Relaxed point defects in Cd2Zn2TeSe3 (C2)

Each is one defect in a periodic cell, named by the atoms that it adds and removes. Nearby atoms may have rearranged, and its site needn't be the most stable one. Unless it was free, the lattice is the bulk crystal's, which may come from another functional.

Cu in place of one Zn atom (Cd12CuSe18Te6Zn11, atomic moments summing to 0.8 μB), relaxed in r2SCAN+rVV10:
48
Lattice="3.9178 -9.0015 5.3744 3.9178 9.0015 5.3744 -5.3582 0 10.7582" pbc="T T T"
Se 1.345 -4.42 3.884
Se 1.346 1.589 3.859
Cd -0.6 -0.004 4.67
Te 3.89 -7.206 5.448
Cd 1.851 -2.996 6.072
Cd 1.877 2.971 6.053
Se -0.128 -1.416 6.885
Cu 4.61 -5.86 7.508
Zn 4.569 0.123 7.486
Zn 4.585 6.131 7.484
Se 2.602 -4.641 7.987
Se 2.571 1.414 8.073
Se 2.578 7.411 8.062
Zn 0.593 -5.877 8.628
Zn 0.572 6.129 8.633
Zn 0.567 0.132 8.661
Se -1.304 -4.426 9.258
Se 5.276 -1.429 9.255
Se -1.326 1.594 9.283
Cd 3.308 -3.064 10.002
Cd -3.324 0.029 10.094
Cd 3.276 2.999 10.062
Te 1.25 -7.267 10.749
Te 1.254 -1.301 10.738
Te 1.223 4.747 10.762
Cd 5.787 -0.01 11.442
Cd -0.82 -3.017 11.466
Cd -0.841 3.028 11.482
Se 3.803 -4.431 12.236
Se 3.785 1.568 12.243
Se -2.799 -1.413 12.262
Zn 1.902 -5.865 12.86
Zn 1.895 0.116 12.854
Zn 1.903 6.134 12.874
Se -0.108 1.408 13.436
Se -0.107 -4.594 13.458
Se -0.089 7.445 13.469
Zn -2.119 -5.878 14.048
Zn -2.128 0.147 14.049
Zn -2.092 6.137 14.011
Se 2.602 -1.422 14.633
Cd 0.62 2.979 15.434
Cd 0.629 -3.018 15.456
Te -1.439 -1.265 16.132
Te -1.43 4.732 16.128
Cd 3.111 -0.004 16.826
Se 1.117 1.568 17.642
Se 1.088 -4.407 17.655

Cu in place of one Zn atom (Cd24CuSe36Te12Zn23, charge -1), relaxed in r2SCAN+rVV10:
96
Lattice="1.2387 9.0015 10.7535 -1.2387 9.0015 -10.7535 -13.1939 6.001 0.0094" pbc="T T T"
Se -5.272 10.574 -9.251
Se -11.879 13.587 -9.258
Zn -4.564 12.164 -7.496
Zn -11.221 15.14 -7.45
Se -6.487 13.576 -6.863
Se -13.081 16.59 -6.894
Cd -1.817 9.012 -6.088
Cd -8.462 11.989 -6.069
Te -3.906 10.736 -5.389
Te -10.517 13.727 -5.359
Cd -5.955 8.998 -4.669
Cd -5.974 14.999 -4.677
Cd -12.577 17.958 -4.715
Cd -12.57 11.986 -4.65
Se -1.367 7.574 -3.885
Se -7.956 10.568 -3.877
Se -1.35 13.576 -3.898
Se -7.964 16.58 -3.882
Zn -3.245 6.128 -3.255
Zn -3.241 12.134 -3.288
Zn -9.855 15.13 -3.255
Zn -9.852 9.132 -3.248
Se -5.26 7.401 -2.683
Se -11.857 10.408 -2.669
Se -5.254 13.409 -2.693
Se -11.854 16.415 -2.68
Zn -0.652 3.089 -2.067
Zn -7.275 6.136 -2.091
Zn -0.659 9.121 -2.113
Zn -7.261 12.13 -2.11
Zn -0.664 15.131 -2.129
Zn -7.261 18.134 -2.115
Se -2.546 4.579 -1.491
Se -9.155 7.581 -1.477
Se -2.554 10.577 -1.506
Se -9.151 13.577 -1.492
Se -2.557 16.569 -1.493
Se -9.15 19.579 -1.488
Cd -4.521 2.995 -0.688
Cd -11.2 6.032 -0.695
Cd -4.541 8.993 -0.698
Cd -11.123 11.971 -0.652
Cd -4.546 14.994 -0.703
Cd -11.144 17.997 -0.697
Te -6.59 4.733 0.006
Te -0.005 7.726 -0.004
Te -6.6 10.736 0.004
Te 0.001 13.746 -0.001
Te -6.598 16.743 0.004
Te -13.171 7.797 0.074
Cd -2.049 5.97 0.743
Cd -8.695 9.025 0.73
Cd -2.051 11.99 0.693
Cd -8.648 14.99 0.703
Cd -2.003 18.03 0.678
Cd -8.663 21.008 0.708
Se -4.054 7.578 1.5
Se -10.676 10.561 1.516
Se -4.038 13.577 1.493
Se -10.639 16.576 1.498
Zn -5.951 6.132 2.125
Zn -5.929 12.133 2.113
Zn -12.531 15.12 2.116
Zn -5.92 18.147 2.115
Zn -12.528 21.154 2.122
Cu -12.52 9.139 2.151
Se -1.322 4.371 2.668
Se -7.955 7.401 2.693
Se -1.346 10.408 2.687
Se -7.927 13.418 2.698
Se -1.345 16.421 2.686
Se -7.94 19.41 2.69
Zn -9.943 12.109 3.223
Zn -3.355 9.127 3.276
Zn -3.336 15.137 3.261
Zn -9.945 18.13 3.269
Se -5.242 10.581 3.892
Se -11.833 13.568 3.885
Se -5.233 16.581 3.886
Se -11.834 19.582 3.889
Cd -0.643 5.952 4.624
Cd -7.244 8.994 4.669
Cd -0.622 11.989 4.678
Cd -7.221 15.002 4.683
Te -2.671 7.729 5.376
Te -9.289 10.741 5.375
Te -2.677 13.744 5.377
Te -9.281 16.741 5.386
Cd -4.735 12.001 6.085
Cd -11.341 14.982 6.074
Se -0.127 10.572 6.871
Se -6.724 13.58 6.882
Zn -2.015 9.116 7.488
Zn -8.618 12.118 7.483
Se -4.015 10.414 8.071
Se -10.611 13.409 8.069
